Relaxed surfaces of SrCa3O4 (C2/m)

Miller indices refer to the conventional cell with roughly a = 11.5 Å, b = 3.5 Å, c = 6.0 Å, beta = 100.0°. A slab's termination, or an adsorbate's site, needn't be the most stable one. Unless it was free, the lattice is the bulk crystal's, which may come from another functional.

A (31-1) slab with F added as an adsorbate (Ca9FO12Sr3, net moment 1 μB), relaxed in r2SCAN with the first 16 atoms held:
25
Lattice="6.925 0 0 -3.4522 6.913 0 0 0 20.4227" pbc="T T F"
Sr -1.721 5.179 6.397
O 6.863 0.037 6.5
O 3.506 0.038 6.617
Ca 5.183 1.707 6.594
Ca 1.743 1.772 6.598
O 0.058 3.416 6.601
O 3.409 3.43 6.598
Ca 1.723 5.173 6.611
Sr 0 0 8.961
Ca 3.462 0 8.961
O 1.781 1.762 8.97
O 5.152 1.77 8.954
Ca 3.478 3.443 8.962
Ca -0.005 3.47 8.961
O -1.68 5.143 8.969
O 1.692 5.151 8.953
O 3.38 0.11 11.189
Ca 1.684 1.813 11.324
O 0.063 3.419 11.252
O 3.417 3.499 11.361
O -3.39 6.889 11.438
Ca 1.726 5.116 11.46
Ca -1.709 5.199 11.461
Sr 5.24 1.782 11.594
F 0.055 5.75 12.949

A (31-1) slab with F added as an adsorbate (Ca9FO12Sr3, net moment 1 μB), relaxed in r2SCAN with the first 16 atoms held:
25
Lattice="6.925 0 0 -3.4522 6.913 0 0 0 20.4227" pbc="T T F"
Sr -1.721 5.179 6.397
O 6.863 0.037 6.5
O 3.506 0.038 6.617
Ca 5.183 1.707 6.594
Ca 1.743 1.772 6.598
O 0.058 3.416 6.601
O 3.409 3.43 6.598
Ca 1.723 5.173 6.611
Sr 0 0 8.961
Ca 3.462 0 8.961
O 1.781 1.762 8.97
O 5.152 1.77 8.954
Ca 3.478 3.443 8.962
Ca -0.005 3.47 8.961
O -1.68 5.143 8.969
O 1.692 5.151 8.953
O 3.478 3.661 11.22
O 0.006 6.822 11.245
O 0.063 3.503 11.338
Ca 1.668 5.208 11.35
Ca -1.634 5.264 11.361
O -3.39 6.876 11.445
Ca 1.717 1.708 11.454
Sr 5.167 1.723 11.674
F 3.199 2.327 13.025
